Relaxed crystal structures

Li2MoF6 (P42/mnm), relaxed in PBE:
{"group": "P4_2/mnm", "cell": {"a": 4.742, "c": 9.377}, "sites": [["Li", "4e", 0, 0, 0.3353], ["Mo", "2a", 0, 0, 0], ["F", "4f", 0.2925, 0.2925, 0], ["F", "8j", 0.3081, 0.3081, 0.3389]]}

LiCrMoF6 (C2/c), relaxed in PBE:
{"group": "C2/c", "cell": {"a": 5.439, "b": 8.841, "c": 9.387, "beta": 95.35}, "sites": [["Li", "4e", 0, 0.3337, 0.25], ["Cr", "4a", 0, 0, 0], ["Mo", "4e", 0, 0.665, 0.25], ["F", "8f", 0.6373, 0.9961, 0.1359], ["F", "8f", 0.1547, 0.1634, 0.1313], ["F", "8f", 0.1513, 0.8353, 0.1274]]}

Li2Mn5F12 (C2/m), relaxed in PBE:
{"group": "I2/m", "cell": {"a": 5.711, "b": 9.292, "c": 9.463, "beta": 89.11}, "sites": [["Li", "4i", 0.2759, 0, 0.4591], ["Mn", "2a", 0, 0, 0], ["Mn", "8j", 0.001, 0.3243, 0.2754], ["F", "4i", 0.3241, 0, 0.1163], ["F", "8j", 0.8413, 0.1618, 0.1388], ["F", "4i", 0.4087, 0, 0.6372], ["F", "8j", 0.8041, 0.1696, 0.6283]]}
